Relaxed structures from a DFT study of Si on C's site next to a vacancy of C in SiC (P63mc); 4H polytype, on the quasi-cubic site of C and the quasi-cubic site of C

They can include metastable forms, forms that only their symmetry keeps from distorting, and reference structures, such as a clean host or a free molecule. Many lattices were held, and may come from another functional. Learned potentials proposed many of the starting structures, and made any amorphous part.

A supercell with the defect (78 C and 81 Si atoms, charge +1, net moment 1 μB), relaxed in HSE06:
159
Lattice="-6.1558 10.6622 0 7.6948 -2.6655 -10.0772 -12.3116 -5.3311 0" pbc="T T T"
Si -6.163 -0.005 -10.072
Si 3.073 5.33 -10.076
C -6.138 -5.299 -8.188
C -3.086 -5.303 -8.194
C -7.668 -2.655 -8.19
C -1.528 -2.679 -8.208
C 1.549 -2.678 -8.195
C 4.619 -2.659 -8.188
C -4.576 -2.569 -8.185
C 0.081 -0.059 -8.211
C -9.256 0.004 -8.185
C -6.215 0.024 -8.188
C 3.1 0 -8.19
Si -1.667 2.49 -8.192
C -10.787 2.682 -8.191
C -7.756 2.686 -8.196
C -4.72 2.655 -8.191
C 1.605 2.664 -8.189
C -6.16 5.322 -8.192
C 0.002 5.341 -8.184
C -3.114 5.368 -8.188
Si -4.615 -6.205 -7.565
Si 0.023 -3.567 -7.559
Si -6.132 -3.516 -7.555
Si -3.078 -3.53 -7.561
Si -7.725 -0.888 -7.554
Si -1.421 -0.938 -7.592
Si 1.59 -0.932 -7.558
Si 4.635 -0.88 -7.56
Si -9.268 1.781 -7.562
Si -6.252 1.799 -7.565
Si 3.125 1.777 -7.557
Si -7.714 4.457 -7.565
Si -3.085 7.122 -7.557
Si 0 7.121 -7.561
Si -4.678 -0.782 -7.484
Si 0.2 1.662 -7.477
Si -4.621 4.435 -7.543
Si 1.528 4.436 -7.548
Si -1.577 4.582 -7.481
Si -3.463 1.466 -7.43
C -7.697 -6.222 -5.668
C -9.225 -3.556 -5.66
C -6.153 -3.553 -5.664
C -3.082 -3.546 -5.673
C -10.782 -0.894 -5.653
C -7.705 -0.89 -5.661
C -1.559 -0.868 -5.706
C 1.541 -0.897 -5.664
C -12.319 1.776 -5.667
C -9.245 1.776 -5.669
C -6.173 1.776 -5.671
C -10.775 4.446 -5.671
C -7.699 4.446 -5.672
C -4.616 4.437 -5.656
C -6.157 7.111 -5.671
C -3.082 7.109 -5.658
C -4.641 -0.893 -5.619
C -3.13 1.747 -5.591
C 0.038 1.756 -5.607
C -1.547 4.469 -5.607
Si -6.16 -5.335 -5.052
Si -1.544 -2.662 -5.061
Si -10.782 2.666 -5.06
Si -7.702 2.666 -5.058
Si -1.542 2.659 -5.054
Si -9.236 5.336 -5.058
Si -6.155 5.329 -5.05
Si -9.23 -5.332 -5.039
Si -10.752 -2.664 -5.011
Si -7.691 -2.665 -5.037
Si -4.623 -2.669 -5.036
Si -12.311 0.008 -5.022
Si -9.241 0 -5.044
Si -6.178 0.006 -5.025
Si -3.097 -0.015 -4.991
Si 0.011 -0.007 -5.024
Si -4.646 2.668 -5.01
Si -3.087 5.34 -5.012
Si -4.616 7.994 -5.033
Si -1.54 7.998 -5.039
C -9.237 -5.334 -3.15
C -7.69 -2.67 -3.15
C -4.615 -2.662 -3.161
C -9.227 -0.005 -3.154
C -10.776 2.656 -3.172
C -7.679 2.657 -3.178
C -1.538 2.661 -3.155
C -12.321 5.319 -3.163
C -9.234 5.335 -3.166
C -6.146 5.329 -3.168
C -7.693 8.01 -3.176
C -10.765 -2.663 -3.132
C -12.309 0.002 -3.139
C -6.155 -0.001 -3.144
C -3.073 -0.014 -3.123
C -0.004 -0.011 -3.143
C -13.848 2.666 -3.142
C -4.622 2.666 -3.133
C -3.081 5.334 -3.132
C -4.618 7.995 -3.146
Si -9.219 3.532 -2.601
Si -10.797 6.228 -2.564
Si -7.671 6.233 -2.568
Si -10.774 -4.443 -2.52
Si -7.698 -4.448 -2.523
Si -12.311 -1.776 -2.516
Si -9.225 -1.781 -2.517
Si -6.154 -1.78 -2.522
Si -3.076 -1.787 -2.513
Si -13.849 0.889 -2.515
Si -10.765 0.877 -2.544
Si -7.689 0.886 -2.529
Si -4.616 0.887 -2.512
Si -1.536 0.889 -2.512
Si -12.304 3.547 -2.53
Si -15.391 3.555 -2.518
Si -6.153 3.559 -2.525
Si -3.075 3.553 -2.517
Si -4.616 6.221 -2.514
Si -6.155 8.882 -2.516
C -9.186 3.515 -0.726
C -10.808 6.233 -0.69
C -7.659 6.237 -0.685
C -10.779 -4.438 -0.626
C -12.307 -1.762 -0.617
C -9.221 -1.787 -0.625
C -6.152 -1.782 -0.627
C -13.844 0.895 -0.62
C -10.752 0.863 -0.639
C -7.68 0.881 -0.633
C -4.611 0.887 -0.62
C -1.537 0.896 -0.619
C -12.278 3.532 -0.586
C -15.387 3.556 -0.621
C -6.139 3.557 -0.631
C -3.068 3.557 -0.622
C -13.851 6.206 -0.627
C -4.611 6.221 -0.62
C -9.231 8.878 -0.619
C -6.158 8.886 -0.62
Si -9.231 5.329 -0.271
Si -10.693 2.633 -0.143
Si -13.844 -2.658 0
Si -10.773 -2.66 -0.006
Si -7.687 -2.677 -0.006
Si -15.384 0.002 -0.003
Si -12.308 0.017 0
Si -9.21 -0.018 -0.021
Si -6.145 -0.01 -0.007
Si -3.074 -0.001 -0.001
Si -0.004 0.003 -0.003
Si -7.657 2.654 -0.029
Si -4.603 2.665 -0.004
Si -15.403 5.334 -0.006
Si -12.313 5.326 -0.002
Si -6.148 5.329 -0.006
Si -10.773 7.993 -0.006
Si -7.697 7.992 -0.002
